Relaxed structures: amorphous SiO2/HfO2 with an oxide layer of 50% Ho and 50% Zr

Each slab has the added oxide between SiO2 below and HfO2 above. Learned potentials melted, quenched and relaxed it. DFT then relaxed only its middle, for up to 12 steps.

A slab (Hf24Ho4O110Si24Zr4), relaxed in r2SCAN:
166
Lattice="10.5 0 0 0 10.5 0 0 0 29" pbc="T T F"
O 4.05 3.231 5.093
O 6.595 4.036 5.166
O 1.349 4.02 5.346
O 7.47 6.649 5.357
O 6.12 1.372 5.503
O 5.039 7.69 5.512
O 3.249 5.728 5.576
Si 5.555 2.891 5.678
O 6.96 9.418 5.713
Si 2.902 4.169 5.826
O 9.084 4.483 5.765
Si 7.578 5.099 5.93
Si 6.583 7.89 5.993
O 8.576 0.774 6.185
Si 0.034 3.964 6.33
Si 3.808 7.034 6.34
Si 7.029 0.372 6.439
O 2.605 8.134 6.45
O 0.008 2.388 6.718
O 0.534 10.145 6.682
Si 9.966 0.881 6.995
O 5.448 2.96 7.285
Si 1.488 8.949 7.336
O 2.979 3.756 7.417
O 0.316 5.029 7.522
O 6.995 5.216 7.466
O 6.71 7.757 7.617
O 4.504 6.445 7.714
O 0.514 7.755 7.892
O 6.599 0.377 8.064
Si 4.164 3.02 8.242
Si 6.077 6.374 8.184
O 2.411 9.719 8.422
O 9.461 0.794 8.524
Si 0.559 6.25 8.533
O 3.743 1.508 8.65
O 2.102 6.063 9.084
Si 7.899 0.643 9.152
Si 2.614 0.562 9.318
O 1.347 1.526 9.538
O 4.349 4.115 9.453
O 9.933 6.123 9.678
O 7.622 2.164 9.756
O 6.212 6.349 9.782
Si 3.049 5.087 9.957
O 7.829 9.914 10.163
O 10.012 2.954 10.625
O 2.087 4.015 10.67
O 2.982 0.104 10.8
Si 0.564 1.759 10.949
Si 8.433 2.978 10.921
O 7.996 4.64 10.948
Ho 6.592 8.269 10.929
O 3.829 5.852 11.129
Si 9.147 5.965 11.094
O 10.382 0.411 11.425
O 8.531 7.417 11.477
O 4.535 8.65 11.526
Zr 5.748 4.909 11.641
Si 3.627 9.877 12.057
O 1.573 2.211 12.245
Si 2.421 3.655 12.228
O 8 2.331 12.302
O 10.086 5.528 12.276
O 4.04 3.458 12.462
O 5.856 6.558 12.514
Ho 9.302 9.514 12.46
O 4.662 0.436 12.732
O 7.173 9.76 12.701
Ho 3.731 7.108 12.954
O 2.603 9.14 13.084
O 2.002 4.852 13.214
O 6.252 3.98 13.405
O 10.111 3.119 13.611
Si 6.008 10.48 13.554
Hf 0.141 5.221 14.148
Hf 8.048 2.983 14.213
O 6.349 1.379 14.274
O 10.3 10.341 14.264
Hf 4.71 2.865 14.386
Zr 0.784 1.862 14.534
O 2.87 1.981 14.6
O 0.46 7.101 14.625
O 5.501 9.315 14.573
O 8.68 4.83 14.911
O 3.461 7.281 15.03
Ho 1.722 8.699 15.175
O 6.415 6.919 15.441
O 9.236 1.881 15.553
O 1.084 3.868 15.586
O 3.833 4.327 15.601
Si 6.384 8.524 15.702
O 7.84 9.217 15.808
O 6.534 3.142 15.863
Hf 9.239 0.08 16.3
Si 2.418 4.197 16.464
Zr 7.53 5.484 16.549
O 0.855 10.475 16.508
Zr 4.401 6.422 16.656
O 5.38 8.542 17.001
O 2.333 5.71 17.138
O 7.523 1.017 17.426
Si 6.851 2.537 17.357
O 5.777 5.263 17.355
O 2.341 8.509 17.368
O 8.485 6.752 17.636
O 2.49 3.192 17.708
O 7.98 3.651 17.813
O 5.517 2.45 18.272
O 9.618 10.313 18.321
O 3.302 0.253 18.367
Hf 1.234 9.837 18.435
O 4.042 6.99 18.592
Hf 4.279 8.972 18.643
Hf 2.004 6.814 18.946
O 0.332 8.032 18.968
O 0.035 2.501 19.243
Hf 7.869 0.115 19.343
O 0.066 5.231 19.251
O 5.729 10.257 19.333
Hf 4.463 1.376 19.515
Hf 1.634 3.587 19.462
Hf 9.116 7.021 19.505
Hf 9.016 3.697 19.591
O 2.586 8.765 19.898
O 8.044 8.723 19.99
O 2.688 2.017 20.13
O 7.882 1.958 20.064
O 2.549 5.302 20.075
O 8.029 5.418 20.09
O 4.038 0.143 21.713
O 9.287 0.144 21.706
O 4.036 3.639 21.713
O 9.285 3.641 21.708
O 4.033 7.138 21.707
O 9.283 7.139 21.702
O 1.508 0.142 21.907
O 6.755 0.139 21.903
O 1.505 3.64 21.907
O 6.754 3.638 21.906
O 1.502 7.14 21.896
O 6.753 7.139 21.896
Hf 2.622 1.892 22.198
Hf 7.871 1.889 22.191
Hf 2.619 5.392 22.191
Hf 7.869 5.39 22.185
Hf 2.619 8.889 22.189
Hf 7.869 8.889 22.183
Hf 0.033 0.139 23.294
Hf 5.284 0.137 23.298
Hf 0.03 3.64 23.296
Hf 5.283 3.638 23.299
Hf 0.03 7.14 23.288
Hf 5.282 7.137 23.291
O 1.176 1.89 23.721
O 3.985 1.892 23.677
O 6.428 1.887 23.717
O 9.234 1.892 23.668
O 1.175 5.393 23.715
O 3.983 5.393 23.668
O 6.427 5.391 23.713
O 9.232 5.395 23.664
O 1.177 8.887 23.713
O 3.985 8.888 23.663
O 6.429 8.885 23.713
O 9.234 8.891 23.659

A slab (Hf24Ho4O110Si24Zr4), relaxed in r2SCAN:
166
Lattice="10.5 0 0 0 10.5 0 0 0 29" pbc="T T F"
O 5.556 5.339 5.286
O 2.915 6.08 5.312
O 3.831 10.454 5.325
O 4.749 7.971 5.406
O 6.627 9.704 5.429
O 1.243 9.675 5.56
O 7.293 3.114 5.838
Si 4.431 6.442 5.791
O 9.223 9.119 5.828
O 1.045 4.351 5.946
O 0.517 7.113 5.945
Si 5.069 9.499 5.865
Si 2.395 0.167 6.123
O 1.891 1.73 6.178
O 9.864 2.401 6.249
Si 1.555 5.878 6.202
Si 6.113 4.17 6.284
Si 0.204 8.68 6.336
Si 7.862 9.688 6.506
Si 0.844 2.901 6.683
Si 8.362 2.306 6.815
O 4.822 3.277 6.756
O 8.015 0.734 6.994
O 4.457 6.346 7.405
O 5.171 9.845 7.464
O 6.718 4.893 7.623
O 2.683 10.059 7.61
O 7.599 8.615 7.721
O 1.917 5.953 7.783
O 0.293 8.938 7.943
Si 4.509 2.993 8.336
O 8.348 3.036 8.286
O 0.941 3.118 8.296
Si 4.021 10.445 8.446
O 3.85 1.557 8.535
Si 3.371 5.82 8.468
Si 7.117 3.914 8.867
O 3.652 4.265 8.885
O 5.873 2.964 9.215
Si 6.914 8.359 9.153
O 5.42 7.919 9.451
Si 0.688 8.673 9.5
Si 0.547 2.916 9.83
O 7.797 7.134 9.769
O 2.222 8.49 9.777
O 3.529 6.542 9.889
O 4.161 9.858 9.901
O 7.339 9.736 9.981
O 9.846 1.836 10.105
Si 3.86 8.161 10.141
O 7.754 4.49 10.246
O 10.308 7.507 10.226
O 0.147 9.932 10.372
O 1.875 2.227 10.479
O 10.425 4.208 10.602
Si 8.877 7.296 10.925
Si 10.086 0.664 11.154
Si 8.969 4.452 11.335
Si 7.485 9.797 11.573
O 4.026 8.328 11.829
O 9.078 6.019 11.921
O 8.681 0.389 12.009
Si 2.231 1.66 11.958
O 8.23 8.386 12.004
O 3.317 0.466 12.078
O 6.053 10.15 12.223
O 0.655 1.083 12.372
Si 4.437 9.827 12.431
O 8.628 3.576 12.625
O 2.735 2.914 12.784
O 4.31 9.48 13.999
O 5.854 3.9 14.125
O 10.042 8.998 14.098
Ho 9.659 0.672 14.23
Zr 3.922 3.392 14.298
Zr 9.381 6.966 14.36
Ho 3.479 7.409 14.361
Hf 7.775 4.04 14.459
O 7.501 6.196 14.488
O 3.027 5.297 14.585
O 9.98 5.036 14.732
O 4.258 1.564 14.836
O 1.053 7.1 15.006
O 8.227 2.104 15.083
O 1.175 0.605 15.219
O 2.036 3.181 15.575
Hf 1.301 5.161 15.75
Zr 0.738 9.041 15.811
O 4.996 7.286 15.861
O 2.757 8.808 15.914
Hf 4.298 10.356 15.885
O 6.219 10.384 16.108
O 8.956 7.473 16.247
O 9.209 10.324 16.245
Si 1.742 1.739 16.282
O 7.729 4.515 16.487
Hf 6.924 6.551 16.513
Zr 7.685 1.003 16.748
O 3.079 1.174 17.014
O 2.507 5.835 17.328
O 0.609 2.015 17.373
O 0.141 5.137 17.563
O 5.362 5.676 17.695
Hf 3.973 7.19 17.756
O 6.801 8.167 17.795
O 0.544 9.024 17.761
O 5.986 2.041 17.922
O 4.293 9.246 17.961
Hf 8.871 4.28 18.183
O 8.681 2.197 18.271
Ho 8.951 8.489 18.313
O 7.936 6.088 18.513
Ho 3.843 2.091 18.938
O 7.55 10.391 18.899
O 2.199 3.585 19.185
Hf 1.379 5.411 19.176
Hf 5.848 9.238 19.213
Hf 0.592 1.957 19.348
O 2.44 7.378 19.301
O 2.197 0.61 19.47
Hf 7.011 1.886 19.548
Hf 6.204 5.379 19.479
Hf 1.434 9.156 19.531
O 7.539 3.871 19.71
O 10.265 3.931 19.817
O 5.147 7.31 19.772
O 10.286 7.585 19.84
O 10.219 0.218 19.897
O 5.155 0.555 19.93
O 4.943 3.84 19.905
O 0.972 2.123 21.509
O 6.222 2.123 21.507
O 0.974 5.623 21.511
O 6.223 5.625 21.509
O 0.977 9.118 21.514
O 6.224 9.121 21.51
O 3.696 2.131 21.703
O 8.945 2.122 21.701
O 3.694 5.634 21.705
O 8.946 5.626 21.705
O 3.696 9.128 21.704
O 8.948 9.123 21.704
Hf 4.811 0.379 21.99
Hf 10.062 0.374 21.992
Hf 4.811 3.882 21.991
Hf 10.061 3.874 21.991
Hf 4.813 7.38 21.993
Hf 10.065 7.375 21.996
Hf 2.225 2.129 23.093
Hf 7.473 2.122 23.091
Hf 2.225 5.63 23.097
Hf 7.476 5.624 23.094
Hf 2.228 9.127 23.098
Hf 7.477 9.123 23.094
O 0.93 0.379 23.466
O 3.372 0.381 23.515
O 6.178 0.377 23.465
O 8.621 0.373 23.516
O 0.929 3.88 23.467
O 3.372 3.881 23.517
O 6.179 3.878 23.465
O 8.621 3.872 23.515
O 0.934 7.374 23.472
O 3.377 7.382 23.524
O 6.184 7.375 23.467
O 8.626 7.375 23.522

A slab (Hf24Ho4O110Si24Zr4), relaxed in r2SCAN:
166
Lattice="10.5 0 0 0 10.5 0 0 0 29" pbc="T T F"
O 7.792 6.409 5.243
O 9.318 0.576 5.356
O 4.4 3.028 5.433
O 6.5 4.325 5.396
O 5.131 6.697 5.351
O 0.735 9.336 5.38
O 9.634 3.344 5.526
O 1.735 3.892 5.618
O 2.828 7.731 5.64
O 7.236 1.981 5.681
O 10.344 5.91 5.734
Si 6.416 5.857 5.817
Si 8.843 1.992 6.016
Si 5.953 2.95 5.997
O 9.013 8.357 5.996
Si 0.259 4.372 6.137
Si 9.833 9.723 6.092
Si 9.035 6.769 6.198
Si 2.049 9.017 6.237
Si 3.193 3.701 6.346
O 2.794 10.474 6.345
Si 3.943 6.858 6.453
O 3.531 5.275 6.827
O 6.294 5.914 7.447
O 3.059 2.506 7.468
O 9.304 1.963 7.585
O 5.747 2.725 7.586
Si 2.815 0.906 7.698
O 4.352 7.884 7.689
O 1.593 8.544 7.72
O 9.842 10.011 7.692
O 0.318 4.396 7.764
O 8.743 6.346 7.771
Si 10.226 0.905 8.419
O 1.346 0.961 8.389
Si 7.461 5.685 8.549
O 3.918 0.04 8.583
O 7.516 4.09 8.866
Si 4.258 8.962 8.916
Si 6.053 3.334 9.063
O 1.372 6.482 9.124
Si 0.858 4.957 9.211
Si 1.573 8.057 9.249
O 4.855 4.372 9.514
O 5.701 8.909 9.619
O 2.176 4.106 9.651
O 7.158 6.61 9.774
O 3.036 8.451 9.887
O 9.793 0.673 9.968
O 0.435 8.76 10.135
O 8.271 9.022 10.082
O 6.078 2.229 10.252
Si 6.957 8.125 10.256
O 10.263 4.921 10.398
Si 3.539 4.292 10.492
Si 9.657 9.67 10.605
O 3.766 2.966 11.422
O 3.434 5.615 11.433
Si 5.172 2.095 11.617
O 6.646 7.76 11.763
O 4.826 0.607 12.042
Si 9.909 5.146 11.996
O 8.39 4.558 12.139
O 9.742 9.659 12.214
O 9.864 6.717 12.485
O 5.821 3.001 12.86
Si 3.182 6.323 12.887
O 2.029 7.458 12.924
O 0.402 4.365 13.008
O 4.505 7.295 13.149
Si 6.115 7.342 13.172
Ho 3.421 10.021 13.286
Zr 0.219 8.359 13.361
Zr 7.513 3.894 13.72
O 8.44 2.184 13.935
O 3.055 5.17 14.018
O 6.707 6.043 13.96
O 6.811 8.59 13.984
O 3.074 1.436 14.249
O 1.395 9.84 14.154
Ho 4.13 3.241 14.412
O 4.477 9.443 15.006
Ho 0.742 4.467 15.085
O 8.847 5.003 15.126
O 9.789 7.882 15.23
Si 6.037 9.322 15.233
Zr 8.138 6.794 15.415
O 6.8 0.19 15.568
Ho 1.439 1.004 15.627
Zr 8.52 1.204 15.579
O 6.213 3.388 15.617
O 10.245 2.635 15.942
O 2.61 3.395 16.043
O 9.931 10.378 16.021
O 6.482 8.097 16.259
O 0.543 4.946 17.334
Hf 9.962 8.831 17.345
O 1.745 10.198 17.382
O 8.564 7.052 17.471
O 4.627 1.934 17.628
O 8.178 1.87 17.552
Hf 6.383 3.105 17.565
O 1.167 7.645 17.69
O 4.496 7.28 17.825
O 4.747 9.749 17.826
O 8.061 9.555 17.866
O 1.239 2.279 17.999
Hf 3.082 3.256 17.965
Hf 9.887 3.337 17.977
O 7.913 4.385 18.09
Hf 2.959 8.691 18.104
O 5.001 4.418 18.202
Hf 6.315 8.53 18.218
O 10.12 10.05 19.045
O 2.696 4.87 19.121
Hf 1.013 6.072 19.053
Hf 1.264 0.706 19.245
Hf 8.398 5.984 19.238
Hf 8.202 0.574 19.252
Hf 4.739 0.686 19.279
Hf 4.433 5.984 19.268
O 6.463 2.026 19.583
O 9.991 4.738 19.553
O 6.465 6.957 19.59
O 2.935 9.997 19.625
O 3.063 2.049 19.718
O 9.819 2.007 19.67
O 2.819 7.315 19.714
O 9.903 7.306 19.696
O 6.434 9.973 19.694
O 1.177 0.867 21.362
O 4.675 0.868 21.362
O 8.176 0.869 21.363
O 1.177 6.119 21.354
O 4.678 6.12 21.354
O 8.179 6.12 21.355
O 4.674 3.394 21.549
O 8.181 8.649 21.548
O 1.178 3.394 21.552
O 8.176 3.396 21.551
O 1.177 8.646 21.551
O 4.682 8.647 21.551
Hf 2.926 2.277 21.844
Hf 6.425 2.28 21.841
Hf 9.926 2.279 21.843
Hf 2.93 7.531 21.834
Hf 6.431 7.531 21.835
Hf 9.928 7.531 21.837
Hf 1.179 4.867 22.939
Hf 4.676 4.867 22.937
Hf 8.177 4.868 22.939
Hf 1.178 10.114 22.945
Hf 4.68 10.115 22.945
Hf 8.179 10.115 22.945
O 2.925 0.907 23.32
O 6.423 0.912 23.317
O 9.929 0.91 23.317
O 2.926 6.16 23.307
O 6.428 6.163 23.309
O 9.93 6.161 23.311
O 2.928 3.717 23.369
O 6.425 3.722 23.363
O 9.926 3.72 23.366
O 2.93 8.965 23.364
O 6.432 8.968 23.366
O 9.926 8.966 23.369

A slab (Hf24Ho4O110Si24Zr4), relaxed in r2SCAN:
166
Lattice="10.5 0 0 0 10.5 0 0 0 29" pbc="T T F"
O 3.676 7.601 5.092
O 3.082 10.198 5.226
O 5.307 5.463 5.307
O 2.122 2.226 5.388
O 2.661 4.949 5.382
O 0.123 4.007 5.583
O 5.762 9.239 5.598
Si 3.829 6.07 5.689
O 0.396 0.261 5.816
O 7.866 4.524 5.841
O 7.292 7.121 5.832
Si 4.127 9.036 5.771
O 8.884 2.026 5.941
Si 1.704 3.715 5.945
O 8.358 9.813 5.896
Si 1.979 0.696 5.964
Si 6.698 5.622 6.188
Si 9.169 3.607 6.266
Si 7.172 8.71 6.264
Si 9.377 0.523 6.394
O 3.804 6.419 7.272
O 4.008 9.13 7.387
O 1.901 3.538 7.548
O 2.336 0.606 7.559
O 6.119 5.39 7.74
O 9.402 3.874 7.851
O 7.287 8.563 7.898
O 9.405 0.626 8.021
O 8.967 6.445 8.135
Si 3.455 10.267 8.383
Si 4.685 5.792 8.463
Si 9.754 5.168 8.756
O 0.86 5.498 8.808
Si 8.414 7.812 8.809
O 4.608 0.813 8.906
Si 2.046 4.348 8.922
O 9.788 8.74 8.88
O 3.621 4.73 9.146
Si 10.159 10.255 9.146
O 4.915 6.982 9.492
O 2.648 9.481 9.495
O 1.574 3.389 10.147
O 9.217 4.873 10.226
O 0.503 0.22 10.338
O 7.926 7.76 10.354
Si 5.041 0.379 10.493
O 5.49 9.291 10.542
Si 4.843 7.816 10.881
O 6.256 1.3 11.072
O 3.736 0.572 11.456
Zr 2.294 9.73 11.475
O 3.425 8.073 11.607
Si 1.264 3.337 11.712
Si 9.473 5.414 11.718
O 5.611 6.718 11.832
O 9.847 6.985 11.822
Si 8.605 8.083 11.856
O 9.042 9.584 12.06
O 0.238 4.578 12.285
O 0.454 2.133 12.392
O 8.057 5.107 12.466
Si 6.689 1.28 12.661
O 2.487 3.647 12.695
Si 6.763 6.16 12.811
O 8.207 1.841 12.956
O 7.638 7.519 13.051
O 1.155 9.925 13.109
O 6.383 10.363 13.339
Zr 9.979 0.429 13.354
O 5.763 2.238 13.676
O 6.007 5.045 13.69
Ho 3.852 4.781 13.947
O 3.139 6.8 14.243
Zr 0.695 3.441 14.344
Ho 7.458 3.457 14.489
O 4.02 9.553 14.646
O 0.676 1.609 14.949
Si 4.063 7.958 14.946
Zr 5.526 0.472 15.103
O 9.467 4.139 15.062
O 5.565 7.301 15.11
O 9.26 10.282 15.111
O 2.157 4.278 15.291
O 7.447 1.594 15.845
O 0.43 6.432 15.819
O 4.022 1.543 15.961
O 7.174 5.393 15.976
Ho 2.211 0.489 16.108
O 4.393 5.202 16.141
O 6.801 9.666 16.113
Si 8.136 0.114 16.227
Si 5.736 6.141 16.307
Hf 9.172 5.846 16.436
O 3.413 7.891 16.428
Hf 2.24 6.099 16.451
O 5.717 6.979 17.726
O 8.713 7.27 17.692
O 1.803 1.899 17.793
O 8.579 10.177 17.766
O 1.95 4.591 17.975
O 9.358 4.711 18.029
O 2.355 9.872 17.957
O 5.779 1.808 18.115
Ho 3.907 3.069 18.055
O 9.118 2.16 18.213
O 5.793 4.367 18.183
O 2.075 7.095 18.187
O 5.426 9.514 18.337
Hf 7.23 8.515 18.36
Hf 0.364 3.152 18.542
Hf 3.681 8.402 18.478
Hf 7.306 3.003 18.65
Hf 1.998 0.471 19.647
Hf 5.482 0.546 19.688
Hf 9.159 0.521 19.691
O 3.742 1.613 19.673
Hf 5.576 5.696 19.684
Hf 2.024 5.811 19.73
Hf 9.102 5.999 19.745
O 3.947 6.93 19.839
O 7.26 6.997 19.802
O 0.38 1.759 19.965
O 3.826 4.407 20.047
O 0.269 6.866 19.981
O 7.324 1.641 20.077
O 0.375 4.371 20.141
O 7.429 4.407 20.14
O 7.456 9.617 20.053
O 0.258 9.785 20.087
O 3.681 9.626 20.17
O 2.075 0.285 21.792
O 5.575 0.288 21.786
O 9.066 0.287 21.788
O 2.077 5.537 21.796
O 5.579 5.54 21.798
O 9.068 5.538 21.8
O 2.079 3.008 21.985
O 5.576 3.011 21.99
O 9.074 3.012 21.988
O 2.078 8.258 21.988
O 5.581 8.258 21.991
O 9.077 8.258 21.988
Hf 0.327 4.125 22.277
Hf 3.828 4.125 22.279
Hf 7.325 4.128 22.282
Hf 0.327 9.373 22.273
Hf 3.83 9.372 22.271
Hf 7.327 9.374 22.272
Hf 2.077 1.536 23.375
Hf 5.576 1.534 23.375
Hf 9.073 1.537 23.374
Hf 2.078 6.788 23.38
Hf 5.579 6.787 23.384
Hf 9.076 6.788 23.384
O 0.32 0.24 23.744
O 3.829 0.238 23.745
O 7.322 0.241 23.746
O 0.328 2.681 23.797
O 3.824 2.68 23.804
O 7.325 2.683 23.804
O 0.328 5.491 23.751
O 3.828 5.49 23.753
O 7.324 5.491 23.762
O 0.328 7.934 23.802
O 3.828 7.933 23.802
O 7.33 7.936 23.806

A slab (Hf24Ho4O110Si24Zr4), relaxed in r2SCAN:
166
Lattice="10.5 0 0 0 10.5 0 0 0 29" pbc="T T F"
O 2.317 4.683 5.138
O 4.77 3.497 5.332
O 10.159 4.002 5.301
O 4.715 6.122 5.409
O 7.372 3.883 5.69
Si 3.841 4.795 5.731
O 1.594 2.268 5.912
Si 1.159 3.825 5.927
O 6.919 7.622 5.942
O 6.469 1.469 6.164
Si 6.066 3.047 6.215
O 2.811 0.039 6.284
Si 8.874 3.632 6.252
O 8.157 9.908 6.285
Si 5.41 7.195 6.419
O 8.982 2.022 6.546
O 4.389 8.449 6.487
O 9.612 7.793 6.699
Si 7.846 0.887 6.841
Si 8.081 8.376 6.826
Si 2.26 1.358 7.061
Si 3.17 9.232 7.178
O 3.602 4.779 7.33
O 1.856 8.238 7.344
O 1.033 4.197 7.513
O 8.996 4.578 7.575
O 5.712 3.369 7.787
Si 0.318 7.854 7.82
O 3.384 2.216 7.873
O 5.585 6.609 7.934
O 1.217 0.791 8.163
Si 4.162 3.597 8.272
O 7.768 0.681 8.427
Si 10.361 4.846 8.427
O 7.567 8.204 8.386
O 0.245 6.421 8.593
O 3.718 9.927 8.554
O 10.392 9.069 8.796
Si 6.448 7.314 9.121
Si 0.426 0.007 9.339
O 4.296 3.755 9.84
O 5.498 8.402 9.84
O 9.748 0.966 9.883
Si 8.165 1.222 9.866
O 9.987 4.445 9.944
Si 4.184 9.281 10.021
O 7.928 2.785 10.264
O 7.065 6.41 10.26
O 3.055 8.246 10.596
O 1.255 10.244 10.704
O 7.226 0.406 10.847
O 1.998 3.347 10.942
Si 8.974 3.783 11.019
Si 3.452 4.052 11.168
O 3.47 5.671 11.203
O 4.665 10.294 11.242
Si 2.897 7.087 11.703
O 9.967 2.897 11.935
Si 6.16 10.462 11.95
O 8.069 4.623 12.085
Si 1.045 2.886 12.196
O 1.436 6.8 12.263
Ho 7.41 6.842 12.278
Si 0.806 10.421 12.271
O 4.233 3.472 12.476
O 6.838 9.12 12.595
O 9.73 10.39 12.603
O 1.437 1.38 12.683
O 3.903 7.498 13.002
O 9.294 7.633 13.009
O 6.125 1.146 13.096
Ho 6.433 3.483 13.136
O 1.531 9.284 13.172
O 1.482 3.864 13.372
O 5.859 5.666 13.38
Zr 0.55 7.33 13.947
Hf 8.574 9.421 13.927
Si 4.526 6.362 14.001
Hf 3.09 3.202 14.373
O 3.697 1.286 14.471
Ho 3.223 9.584 14.548
O 3.523 5.295 14.673
O 7.497 7.998 14.922
O 7.265 2.534 14.985
O 10.152 8.835 15.138
Hf 5.575 1.307 15.205
O 5.359 9.808 15.205
O 4.974 3.391 15.275
O 0.512 5.613 15.346
O 2.163 7.677 15.311
O 5.003 7.037 15.409
O 8.558 0.241 15.638
O 9.764 3.163 15.998
O 1.932 3.339 15.966
Si 0.533 4.119 16.1
Hf 6.248 8.388 16.339
O 2.668 10.227 16.401
Zr 5.051 5.152 16.55
Hf 8.266 2.043 16.669
Zr 1.829 6.587 16.873
Hf 9.619 9.48 16.973
O 6.269 1.143 17.163
O 0.155 7.658 17.516
O 0.689 4.743 17.646
O 7.88 8.622 17.579
O 6.217 4.009 17.654
O 3.574 5.699 17.681
O 6.079 6.784 17.694
O 0.619 0.005 17.919
O 4.76 9.149 18.032
O 8.761 0.733 18.228
Hf 2.7 9.986 18.241
O 2.463 7.863 18.512
O 8.726 3.505 18.582
Hf 5.731 0.435 18.992
O 3.885 0.887 19.019
Ho 4.535 7.285 19.196
Hf 7.026 4.022 19.405
Hf 10.412 4.294 19.429
Hf 7.784 7.6 19.376
O 9.21 6.139 19.458
Zr 0.501 7.643 19.518
Hf 10.158 0.475 19.637
O 9.351 8.936 19.638
O 6.419 2.217 19.947
O 0.453 2.353 19.92
O 1.206 5.793 20.019
O 6.436 5.937 20.015
O 6.416 9.125 19.969
O 1.263 9.534 20.046
O 2.683 0.571 21.625
O 7.935 0.564 21.633
O 2.681 4.072 21.63
O 7.932 4.069 21.633
O 2.677 7.58 21.628
O 7.929 7.569 21.632
O 0.158 0.572 21.82
O 5.409 0.57 21.826
O 0.156 4.073 21.821
O 5.408 4.071 21.827
O 0.153 7.573 21.821
O 5.404 7.571 21.824
Hf 1.274 2.322 22.111
Hf 6.524 2.32 22.119
Hf 1.27 5.824 22.112
Hf 6.521 5.823 22.118
Hf 1.273 9.322 22.11
Hf 6.522 9.32 22.117
Hf 3.936 0.569 23.211
Hf 9.191 0.568 23.213
Hf 3.937 4.07 23.214
Hf 9.188 4.069 23.214
Hf 3.933 7.572 23.212
Hf 9.186 7.571 23.214
O 2.645 2.323 23.582
O 5.085 2.32 23.64
O 7.897 2.322 23.588
O 10.338 2.319 23.634
O 2.641 5.826 23.583
O 5.082 5.821 23.64
O 7.895 5.823 23.587
O 10.335 5.821 23.637
O 2.644 9.327 23.583
O 5.084 9.319 23.639
O 7.895 9.32 23.59
O 10.337 9.321 23.637
